Relaxed structures from a DFT study of these cases:
- bis(ethylcyclopentadienyl)ruthenium adsorbed on a full inhibitor layer of trimethoxy(propyl)silane (bound by Si(nPr)(OMe)3 + H* → SiC5H13O2* + CH4O; 1.8 per nm²) on TiN(111), with a full layer of O in the places of the next N, and H on one O in three
- the reaction O-H* + Ru(EtCp)2 → O-Ru(EtCp)* + EtCpH (Ru(EtCp)2 = bis(ethylcyclopentadienyl)ruthenium) at a full inhibitor layer of trimethoxy(propyl)silane (bound by Si(nPr)(OMe)3 + H* → SiC5H13O2* + CH4O; 1.8 per nm²) on TiN(111), with a full layer of O in the places of the next N, and H on one O in three
- the reaction O-[C5H13O2Si]* + Ru(EtCp)2 → O-Ru(EtCp)* + [C5H13O2Si]EtCp (Ru(EtCp)2 = bis(ethylcyclopentadienyl)ruthenium) at a full inhibitor layer of trimethoxy(propyl)silane (bound by Si(nPr)(OMe)3 + H* → SiC5H13O2* + CH4O; 1.8 per nm²) on TiN(111), with a full layer of O in the places of the next N, and H on one O in three
- bis(ethylcyclopentadienyl)ruthenium adsorbed on a full inhibitor layer of trimethoxy(propyl)silane (bound by Si(nPr)(OMe)3 + H* → SiC5H13O2* + CH4O; 1.8 per nm²), less one molecule per cell, on TiN(111), with a full layer of O in the places of the next N, and H on one O in three
- the reaction O-H* + Ru(EtCp)2 → O-Ru(EtCp)* + EtCpH (Ru(EtCp)2 = bis(ethylcyclopentadienyl)ruthenium) at a full inhibitor layer of trimethoxy(propyl)silane (bound by Si(nPr)(OMe)3 + H* → SiC5H13O2* + CH4O; 1.8 per nm²), less one molecule per cell, on TiN(111), with a full layer of O in the places of the next N, and H on one O in three
- the reaction O-[C5H13O2Si]* + Ru(EtCp)2 → O-Ru(EtCp)* + [C5H13O2Si]EtCp (Ru(EtCp)2 = bis(ethylcyclopentadienyl)ruthenium) at a full inhibitor layer of trimethoxy(propyl)silane (bound by Si(nPr)(OMe)3 + H* → SiC5H13O2* + CH4O; 1.8 per nm²), less one molecule per cell, on TiN(111), with a full layer of O in the places of the next N, and H on one O in three

They can include metastable forms and reference structures, such as a clean host or a free molecule. Learned potentials proposed many of the starting structures, and made any amorphous part.

A slab (C17H39N63O46RuSi2Ti84), relaxed in r2SCAN+rVV10 with the first 84 atoms held:
252
Lattice="13.6884 0 0 -6.8442 11.8545 0 0 0 30" pbc="T T F"
O 4.563 0 6
O 1.629 0.565 6
O 12.385 1.129 6
O 9.452 1.694 6
O 6.518 2.258 6
O 3.585 2.823 6
O 0.652 3.387 6
O -2.281 3.952 6
O 8.474 4.516 6
O 5.541 5.081 6
O 2.607 5.645 6
O -0.326 6.21 6
O -3.259 6.774 6
O 7.496 7.339 6
O 4.563 7.903 6
O 1.63 8.467 6
O -1.304 9.032 6
O -4.237 9.597 6
O 6.518 10.161 6
O 3.585 10.726 6
O 0.652 11.29 6
Ti 9.126 0 6.95
Ti 6.192 0.565 6.95
Ti 3.259 1.129 6.95
Ti 0.326 1.694 6.95
Ti 11.081 2.258 6.95
Ti 8.148 2.823 6.95
Ti 5.215 3.387 6.95
Ti 2.281 3.952 6.95
Ti -0.652 4.516 6.95
Ti 10.103 5.081 6.95
Ti 7.17 5.645 6.95
Ti 4.237 6.21 6.95
Ti 1.304 6.774 6.95
Ti -1.63 7.339 6.95
Ti -4.563 7.903 6.95
Ti 6.192 8.467 6.95
Ti 3.259 9.032 6.95
Ti 0.326 9.597 6.95
Ti -2.607 10.161 6.95
Ti -5.541 10.726 6.95
Ti 5.215 11.29 6.95
N 0 0 8.169
N 10.755 0.565 8.169
N 7.822 1.129 8.169
N 4.889 1.694 8.169
N 1.956 2.258 8.169
N -0.978 2.823 8.169
N 9.777 3.387 8.169
N 6.844 3.952 8.169
N 3.911 4.516 8.169
N 0.978 5.081 8.169
N -1.956 5.645 8.169
N 8.8 6.21 8.169
N 5.866 6.774 8.169
N 2.933 7.339 8.169
N 0 7.903 8.169
N -2.933 8.467 8.169
N 7.822 9.032 8.169
N 4.889 9.597 8.169
N 1.956 10.161 8.169
N -0.978 10.726 8.169
N -3.911 11.29 8.169
Ti 4.563 0 9.389
Ti 1.629 0.565 9.389
Ti 12.385 1.129 9.389
Ti 9.452 1.694 9.389
Ti 6.518 2.258 9.389
Ti 3.585 2.823 9.389
Ti 0.652 3.387 9.389
Ti -2.281 3.952 9.389
Ti 8.474 4.516 9.389
Ti 5.541 5.081 9.389
Ti 2.607 5.645 9.389
Ti -0.326 6.21 9.389
Ti -3.259 6.774 9.389
Ti 7.496 7.339 9.389
Ti 4.563 7.903 9.389
Ti 1.63 8.467 9.389
Ti -1.304 9.032 9.389
Ti -4.237 9.597 9.389
Ti 6.518 10.161 9.389
Ti 3.585 10.726 9.389
Ti 0.652 11.29 9.389
N 6.2 0.563 10.61
N 3.266 1.126 10.613
N 0.322 1.697 10.613
N 11.081 2.254 10.612
N 8.149 2.82 10.616
N 5.217 3.392 10.609
N 2.285 3.952 10.61
N -0.651 4.513 10.609
N 10.108 5.081 10.617
N 7.174 5.651 10.612
N 4.238 6.209 10.61
N 1.303 6.774 10.615
N -1.622 7.339 10.615
N 9.126 7.899 10.613
N 6.19 8.47 10.611
N 3.265 9.028 10.616
N 0.329 9.596 10.613
N -2.604 10.153 10.608
N -5.54 10.727 10.614
N 5.214 11.288 10.615
N 2.286 11.85 10.613
Ti 7.84 1.119 11.837
Ti 4.912 1.698 11.823
Ti 1.958 2.251 11.804
Ti 9.78 3.386 11.825
Ti 6.859 3.958 11.834
Ti 0.984 5.077 11.835
Ti -1.943 5.649 11.845
Ti 5.859 6.784 11.84
Ti 2.936 7.338 11.833
Ti 0.018 7.904 11.841
Ti -2.93 8.457 11.843
Ti 7.819 9.026 11.833
Ti 4.894 9.597 11.849
Ti 1.96 10.148 11.845
Ti -0.975 10.726 11.838
Ti -3.895 11.283 11.834
Ti 6.84 11.851 11.832
Ti 10.751 0.57 11.86
Ti -0.991 2.825 11.855
Ti 3.907 4.519 11.85
Ti 8.805 6.199 11.856
N 5.537 5.06 13.05
N 1.63 0.569 13.05
N 12.397 1.129 13.056
N 9.458 1.699 13.081
N 6.515 2.257 13.057
N 3.587 2.819 13.059
N 0.663 3.391 13.065
N -2.273 3.945 13.069
N 8.483 4.523 13.066
N 2.615 5.632 13.065
N -0.333 6.202 13.069
N -3.267 6.775 13.064
N 7.507 7.329 13.068
N 4.562 7.899 13.076
N 1.62 8.459 13.064
N -1.304 9.029 13.077
N -4.23 9.602 13.055
N 6.512 10.157 13.076
N 3.61 10.726 13.07
N 0.663 11.309 13.068
N -2.285 11.848 13.051
Ti 3.291 1.142 14.24
Ti 8.112 2.855 14.174
Ti 10.168 5.088 14.199
Ti 7.095 5.627 14.245
Ti 4.286 6.169 14.242
Ti 1.298 6.711 14.188
Ti 3.22 9.054 14.191
Ti 0.336 9.669 14.242
Ti -5.55 10.696 14.245
Ti 6.122 0.532 14.254
Ti 0.309 1.719 14.259
Ti 11.127 2.209 14.262
Ti 5.216 3.391 14.322
Ti 2.276 3.951 14.296
Ti -0.646 4.516 14.32
Ti -1.703 7.321 14.266
Ti -4.554 7.979 14.261
Ti 6.249 8.418 14.254
Ti -2.605 10.154 14.293
Ti 5.247 11.364 14.277
Ti 2.338 11.799 14.264
O 0.082 0.028 15.32
O 10.754 0.561 15.296
O 4.904 1.699 15.263
O 1.961 2.205 15.298
O -0.972 2.828 15.27
O 6.858 3.947 15.258
O 3.911 4.498 15.258
O 0.988 5.075 15.277
O -1.944 5.642 15.291
O 5.864 6.774 15.275
O -2.934 8.465 15.277
O 7.821 9.038 15.268
O 1.96 10.142 15.267
O -0.976 10.723 15.261
O -3.935 11.311 15.284
O 7.819 1.12 15.352
O 8.792 6.206 15.353
O 0.004 7.913 15.36
O 4.895 9.593 15.374
O 9.769 3.392 15.501
O 2.929 7.326 15.483
H 7.885 1.377 16.296
H 8.817 5.986 16.305
H 0.231 7.892 16.31
H 4.686 9.457 16.319
Ru 1.737 0.562 16.764
Si 9.609 3.415 17.147
Si 2.892 7.38 17.14
H -0.227 6.01 17.446
H -2.74 6.27 17.434
H -2.097 10.366 17.372
O 8.246 2.575 17.517
H 4.907 6.139 17.546
H -4.415 9.341 17.542
H 11.258 1.685 17.622
H 6.191 2.589 17.574
H 3.546 5.064 17.596
O 1.318 7.37 17.642
O 3.519 8.83 17.59
H 3.116 10.849 17.581
O 9.345 4.965 17.657
H 6.941 4.146 17.941
C 3.886 6.047 17.937
H -1.798 3.264 18.022
C 10.992 2.639 18.093
C 7.027 3.071 18.083
C 0.601 6.227 18.124
H 1.76 9.836 18.102
H 1.238 5.342 18.164
C -3.362 5.845 18.224
H -2.095 8.799 18.163
C 2.842 9.96 18.151
H 4.12 0.761 18.315
C -2.44 9.831 18.258
C 3.05 0.654 18.408
H 2.338 2.777 18.384
C -3.957 9.873 18.382
C -4.526 11.26 18.44
C 0.781 1.171 18.534
C 2.1 1.725 18.464
H 6.963 10.87 18.499
C -5.918 11.59 18.512
H -0.142 1.723 18.565
H 9.79 6.641 18.742
H -2.731 5.314 18.941
H 7.008 2.832 19.149
H 0.222 6.456 19.122
H -1.959 10.272 19.136
H 3.155 10.072 19.192
H -4.269 9.344 19.292
C 3.887 6.14 19.468
H 9.682 1.764 19.559
C 10.547 2.434 19.552
H 4.485 4.082 19.803
H 5.822 5.232 19.81
H 4.217 7.137 19.776
H 2.866 6.029 19.851
H 10.184 3.382 19.969
H 11.973 0.899 20.117
C 4.782 5.088 20.112
C 11.625 1.872 20.469
H -1.195 2.533 20.518
H 4.738 5.132 21.202
H 11.245 1.745 21.485

A slab (C24H49N63O46RuSi2Ti84), relaxed in r2SCAN+rVV10 with the first 84 atoms held:
269
Lattice="13.6884 0 0 -6.8442 11.8545 0 0 0 30" pbc="T T F"
O 4.563 0 6
O 1.629 0.565 6
O 12.385 1.129 6
O 9.452 1.694 6
O 6.518 2.258 6
O 3.585 2.823 6
O 0.652 3.387 6
O -2.281 3.952 6
O 8.474 4.516 6
O 5.541 5.081 6
O 2.607 5.645 6
O -0.326 6.21 6
O -3.259 6.774 6
O 7.496 7.339 6
O 4.563 7.903 6
O 1.63 8.467 6
O -1.304 9.032 6
O -4.237 9.597 6
O 6.518 10.161 6
O 3.585 10.726 6
O 0.652 11.29 6
Ti 9.126 0 6.95
Ti 6.192 0.565 6.95
Ti 3.259 1.129 6.95
Ti 0.326 1.694 6.95
Ti 11.081 2.258 6.95
Ti 8.148 2.823 6.95
Ti 5.215 3.387 6.95
Ti 2.281 3.952 6.95
Ti -0.652 4.516 6.95
Ti 10.103 5.081 6.95
Ti 7.17 5.645 6.95
Ti 4.237 6.21 6.95
Ti 1.304 6.774 6.95
Ti -1.63 7.339 6.95
Ti -4.563 7.903 6.95
Ti 6.192 8.467 6.95
Ti 3.259 9.032 6.95
Ti 0.326 9.597 6.95
Ti -2.607 10.161 6.95
Ti -5.541 10.726 6.95
Ti 5.215 11.29 6.95
N 0 0 8.169
N 10.755 0.565 8.169
N 7.822 1.129 8.169
N 4.889 1.694 8.169
N 1.956 2.258 8.169
N -0.978 2.823 8.169
N 9.777 3.387 8.169
N 6.844 3.952 8.169
N 3.911 4.516 8.169
N 0.978 5.081 8.169
N -1.956 5.645 8.169
N 8.8 6.21 8.169
N 5.866 6.774 8.169
N 2.933 7.339 8.169
N 0 7.903 8.169
N -2.933 8.467 8.169
N 7.822 9.032 8.169
N 4.889 9.597 8.169
N 1.956 10.161 8.169
N -0.978 10.726 8.169
N -3.911 11.29 8.169
Ti 4.563 0 9.389
Ti 1.629 0.565 9.389
Ti 12.385 1.129 9.389
Ti 9.452 1.694 9.389
Ti 6.518 2.258 9.389
Ti 3.585 2.823 9.389
Ti 0.652 3.387 9.389
Ti -2.281 3.952 9.389
Ti 8.474 4.516 9.389
Ti 5.541 5.081 9.389
Ti 2.607 5.645 9.389
Ti -0.326 6.21 9.389
Ti -3.259 6.774 9.389
Ti 7.496 7.339 9.389
Ti 4.563 7.903 9.389
Ti 1.63 8.467 9.389
Ti -1.304 9.032 9.389
Ti -4.237 9.597 9.389
Ti 6.518 10.161 9.389
Ti 3.585 10.726 9.389
Ti 0.652 11.29 9.389
N 6.199 0.564 10.612
N 3.266 1.126 10.615
N 0.323 1.695 10.613
N 11.081 2.253 10.613
N 8.148 2.82 10.617
N 5.217 3.389 10.611
N 2.286 3.948 10.61
N -0.649 4.51 10.607
N 10.106 5.081 10.615
N 7.173 5.65 10.612
N 4.239 6.21 10.61
N 1.306 6.773 10.611
N -1.621 7.338 10.612
N 9.125 7.9 10.612
N 6.19 8.473 10.612
N 3.264 9.031 10.614
N 0.327 9.598 10.611
N -2.605 10.156 10.609
N -5.539 10.728 10.614
N 5.215 11.289 10.618
N 2.282 11.85 10.612
Ti 7.838 1.122 11.844
Ti 4.908 1.695 11.831
Ti 1.958 2.248 11.814
Ti 9.781 3.384 11.827
Ti 6.856 3.957 11.838
Ti 3.911 4.521 11.846
Ti 0.986 5.08 11.824
Ti -1.944 5.645 11.843
Ti 5.863 6.787 11.844
Ti 2.937 7.342 11.827
Ti 0.02 7.904 11.835
Ti -2.925 8.456 11.833
Ti 7.818 9.029 11.833
Ti 4.889 9.593 11.846
Ti 1.957 10.15 11.848
Ti -0.972 10.728 11.842
Ti -3.898 11.283 11.842
Ti 6.844 11.848 11.841
Ti 10.742 0.569 11.854
Ti -0.988 2.823 11.851
Ti 8.804 6.2 11.856
N 5.538 5.06 13.05
N 1.627 0.567 13.065
N 12.402 1.13 13.059
N 9.455 1.701 13.083
N 6.516 2.257 13.065
N 3.588 2.818 13.062
N 0.663 3.385 13.065
N -2.271 3.942 13.063
N 8.482 4.523 13.068
N 2.617 5.636 13.054
N -0.331 6.2 13.058
N -3.264 6.775 13.052
N 7.504 7.33 13.065
N 4.561 7.901 13.077
N 1.619 8.46 13.061
N -1.298 9.026 13.069
N -4.234 9.608 13.057
N 6.516 10.156 13.081
N 3.601 10.723 13.065
N 0.659 11.31 13.072
N -2.286 11.85 13.057
Ti 11.128 2.211 14.249
Ti 8.114 2.861 14.185
Ti 10.175 5.091 14.191
Ti 7.094 5.629 14.247
Ti 4.291 6.169 14.235
Ti 1.296 6.708 14.173
Ti -4.554 7.977 14.23
Ti 3.216 9.055 14.194
Ti 0.335 9.669 14.242
Ti 6.119 0.531 14.258
Ti 3.263 1.127 14.26
Ti 0.337 1.695 14.305
Ti 5.212 3.386 14.318
Ti 2.275 3.94 14.292
Ti -0.639 4.511 14.302
Ti -1.702 7.317 14.252
Ti 6.254 8.423 14.254
Ti -2.602 10.167 14.286
Ti -5.547 10.736 14.291
Ti 5.24 11.359 14.27
Ti 2.33 11.801 14.26
O 0.015 0.003 15.282
O 10.751 0.562 15.278
O 4.898 1.697 15.273
O 1.966 2.255 15.271
O -0.964 2.824 15.262
O 6.854 3.949 15.265
O 3.91 4.503 15.252
O 0.993 5.081 15.269
O -1.939 5.64 15.285
O 8.795 6.216 15.343
O 5.863 6.776 15.282
O -2.925 8.458 15.264
O 7.831 9.036 15.28
O 1.959 10.142 15.278
O -0.978 10.716 15.284
O -3.906 11.286 15.292
O 7.823 1.139 15.386
O 0.003 7.909 15.357
O 4.885 9.588 15.385
O 9.786 3.405 15.511
O 2.92 7.308 15.485
H 7.878 1.385 16.325
H 8.868 6.003 16.295
H 0.248 7.861 16.301
H 4.688 9.465 16.33
H -4.362 9.297 16.779
Si 2.856 7.282 17.132
H 2.579 1.686 17.157
Si 9.736 3.508 17.159
H -3.906 11.305 17.292
H 5.171 1.153 17.44
H -1.604 2.941 17.388
H -0.301 5.993 17.358
H -2.818 6.619 17.361
H 10.798 0.724 17.479
H 6.76 4.075 17.541
H 3.417 4.932 17.543
H -1.777 9.293 17.522
O 9.511 5.081 17.62
H 4.819 5.951 17.564
O 1.28 7.299 17.64
H 7.26 7.613 17.617
H 2.273 10.369 17.592
O 8.358 2.746 17.651
O 3.502 8.702 17.66
C -3.994 9.365 17.788
C 3.782 5.892 17.92
C 11.202 2.78 18.017
H 1.136 5.246 18.05
H 13.167 0.787 18.139
C 3.063 1.431 18.094
C 0.527 6.151 18.053
H 7.008 10.028 18.094
C -3.219 5.99 18.159
C -2.622 9.335 18.194
C 4.466 1.158 18.258
C 7.274 3.447 18.27
C 2.787 9.744 18.326
C 11.08 1.291 18.369
H 7.337 0.607 18.548
H -2.394 5.458 18.636
H 5.81 7.899 18.571
C 6.9 7.939 18.596
H 6.573 2.709 18.654
C 12.393 0.743 18.911
H 11.363 3.348 18.943
H -3.727 6.61 18.9
C -4.834 9.443 18.939
C 7.366 9.368 18.889
H 3.51 10.346 18.878
H -0.185 10.884 18.936
Ru -3.494 11.224 18.853
H 2.058 9.324 19.022
H 10.277 1.155 19.102
H 7.64 4.058 19.098
H 0.144 6.339 19.059
H 5.454 11.556 19.226
C 2.434 1.326 19.364
H 7.258 7.237 19.354
C 0.208 11.805 19.371
C 3.73 5.94 19.451
C 4.711 0.896 19.639
H 1.383 1.463 19.563
C -2.609 9.395 19.618
H 4.303 3.869 19.729
H 12.73 1.323 19.777
H 5.644 5.011 19.828
H 2.695 5.825 19.793
H 4.055 6.924 19.808
H 6.944 9.729 19.831
H 1.118 11.569 19.923
C 4.594 4.86 20.089
C -3.969 9.468 20.074
H -1.729 9.41 20.243
C 6.029 0.61 20.288
C 3.445 0.99 20.313
H 6.433 1.56 20.661
H -4.289 9.542 21.103
H 4.513 4.864 21.18
H -0.988 11.848 21.176
H 3.288 0.817 21.368
